Relaxed structures: Pbam Pb3O4(110) on Fm-3m HfO2(111)

1 cell of Pb3O4(110) on 4 of HfO2(111), with [001] along [10-1]; the film is strained by +3.6% and +2.8% in the plane and −2.0% along its normal. The learned potential PET-MAD placed the film on the substrate, for up to three pairs of terminations. DFT then relaxed up to 6 Å on each side of the interface, with the rest of the substrate held and the rest of the film rigid, and the same atoms of each slab alone.

The interface (28 Hf, 88 O and 24 Pb atoms), relaxed in r2SCAN+rVV10:
140
Lattice="3.5624 0 0 0 12.3404 0 0 0 56" pbc="T T F"
O 0.002 2.056 7.266
O 1.783 5.141 7.266
O 0.002 8.227 7.266
O 1.783 11.312 7.266
Hf 1.778 3.079 8.064
Hf 3.559 6.164 8.064
Hf 1.778 9.249 8.064
Hf 3.559 12.335 8.064
O 1.782 1.027 8.797
O 0.001 4.112 8.797
O 1.782 7.197 8.797
O 0.001 10.282 8.797
O 1.781 3.083 10.198
O 0 6.168 10.198
O 1.781 9.254 10.198
O 0 12.339 10.198
Hf 1.775 1.026 10.94
Hf 3.556 4.111 10.94
Hf 1.775 7.197 10.94
Hf 3.556 10.282 10.94
O 3.562 2.055 11.668
O 1.781 5.14 11.668
O 3.562 8.225 11.668
O 1.781 11.31 11.668
O 1.781 1.028 13.136
O 0 4.114 13.136
O 1.781 7.199 13.136
O 0 10.284 13.136
Hf 0 2.057 13.863
Hf 1.781 5.142 13.863
Hf 0 8.227 13.863
Hf 1.781 11.312 13.863
O 0 0 14.59
O 1.781 3.085 14.59
O 0 6.17 14.59
O 1.781 9.255 14.59
O 0 2.057 16.044
O 1.781 5.142 16.044
O 0 8.227 16.044
O 1.781 11.312 16.044
Hf 0 0 16.771
Hf 1.781 3.085 16.771
Hf 0 6.17 16.771
Hf 1.781 9.255 16.771
O 1.781 1.028 17.499
O 0 4.114 17.499
O 1.781 7.199 17.499
O 0 10.284 17.499
O 0 0 18.953
O 1.781 3.085 18.953
O 0 6.17 18.953
O 1.781 9.255 18.953
Hf 1.781 1.028 19.68
Hf 0 4.114 19.68
Hf 1.781 7.199 19.68
Hf 0 10.284 19.68
O 0 2.057 20.407
O 1.781 5.142 20.407
O 0 8.227 20.407
O 1.781 11.312 20.407
O 0 4.028 21.8
O 1.781 7.27 21.905
O 0 10.233 21.863
O 1.781 1.157 21.959
Hf 1.782 5.198 22.549
Hf 0 2.118 22.611
Hf 1.782 11.284 22.586
Hf 0 8.148 22.682
O 0 6.047 23.201
O 0 12.29 23.272
O 1.782 9.304 23.405
O 1.78 3.334 23.499
O 3.561 2.016 24.702
O 0.001 8.033 24.786
O 1.781 11.423 24.757
O 1.782 5.389 25.283
Hf 0.001 0.037 25.388
Hf 1.781 3.184 25.546
Hf 1.781 9.305 25.466
Hf 0.001 6.218 26.122
O 0 10.26 26.188
O 1.779 1.083 26.322
O 0 3.933 26.418
O 1.782 7.581 26.583
O 0.003 6.366 28.235
Pb 1.796 1.572 28.844
Pb 1.788 8.057 28.885
O 1.794 11.525 29.127
O 1.785 3.921 29.886
Pb 0.004 5.236 30.18
O 0.015 1.182 30.322
Pb 0.012 11.372 30.437
O 1.787 6.562 30.641
O 0.011 9.218 30.749
O 1.792 11.203 31.879
Pb 1.785 2.805 32.102
O 0.005 4.327 32.171
Pb 1.793 8.93 32.267
O 0.011 10.376 34.014
Pb 1.796 5.738 34.164
Pb 1.794 11.92 34.207
O 1.788 3.297 34.506
O 1.794 7.978 35.477
O 0.011 5.317 35.654
Pb 0.007 3.169 35.896
Pb 0.012 9.333 35.896
O 0.01 1.021 36.139
O 1.792 10.687 36.313
O 1.788 3.03 37.285
Pb 1.789 0.6 37.626
Pb 1.791 6.75 37.59
O 0.009 8.293 37.781
O 0.011 2.007 39.506
Pb 1.794 3.551 39.699
Pb 1.796 9.71 39.657
O 1.788 7.269 39.999
O 1.794 11.949 40.97
O 0.011 9.288 41.147
Pb 0.012 0.964 41.389
Pb 0.007 7.14 41.389
O 0.01 4.992 41.632
O 1.792 2.318 41.805
O 1.788 7.001 42.778
Pb 1.789 4.572 43.119
Pb 1.791 10.721 43.082
O 0.009 12.264 43.273
O 0.015 6.052 44.997
Pb 1.799 1.349 45.146
Pb 1.799 7.6 45.128
O 1.795 11.333 45.487
O 1.797 3.688 46.499
O 0.013 1.014 46.656
Pb 0.018 5.087 46.908
Pb 0.015 11.19 46.933
O 0.016 8.971 47.139
O 1.798 6.459 47.26
O 1.797 10.957 48.222
Pb 1.804 2.565 48.494
Pb 1.795 8.589 48.539
O 0.019 3.991 48.712

The strained slab of Pbam Pb3O4(110) alone (32 O and 24 Pb atoms), relaxed in r2SCAN+rVV10:
56
Lattice="3.5624 0 0 0 12.3404 0 0 0 33.6" pbc="T T F"
O 0.011 6.296 6.735
Pb 1.789 1.683 6.899
Pb 1.793 7.721 6.965
O 1.79 11.675 7.221
O 1.791 3.841 8.184
O 0.008 1.311 8.297
Pb 0.01 5.206 8.537
Pb 0.009 11.446 8.514
O 0.007 9.293 8.8
O 1.792 6.607 8.951
O 1.79 11.306 9.96
Pb 1.789 2.703 10.297
Pb 1.788 8.97 10.31
O 0.008 4.242 10.446
O 0.004 10.369 12.17
Pb 1.79 5.732 12.32
Pb 1.788 11.914 12.363
O 1.782 3.291 12.663
O 1.787 7.971 13.633
O 0.005 5.31 13.811
Pb 0.001 3.163 14.052
Pb 0.005 9.326 14.052
O 0.003 1.014 14.295
O 1.785 10.68 14.469
O 1.782 3.023 15.442
Pb 1.785 6.743 15.746
Pb 1.782 0.594 15.783
O 0.003 8.286 15.937
O 0.004 2 17.663
Pb 1.79 9.703 17.813
Pb 1.788 3.545 17.856
O 1.782 7.262 18.155
O 1.787 11.943 19.126
O 0.005 9.281 19.303
Pb 0.005 0.957 19.545
Pb 0.001 7.134 19.545
O 0.003 4.985 19.788
O 1.785 2.311 19.962
O 1.782 6.994 20.935
Pb 1.785 10.715 21.239
Pb 1.782 4.565 21.275
O 0.003 12.257 21.43
O 0.009 6.045 23.153
Pb 1.792 1.343 23.303
Pb 1.792 7.593 23.285
O 1.789 11.327 23.643
O 1.791 3.682 24.656
O 0.007 1.007 24.812
Pb 0.011 5.08 25.065
Pb 0.009 11.184 25.09
O 0.01 8.964 25.296
O 1.791 6.452 25.417
O 1.791 10.95 26.378
Pb 1.797 2.559 26.651
Pb 1.789 8.582 26.696
O 0.013 3.984 26.869
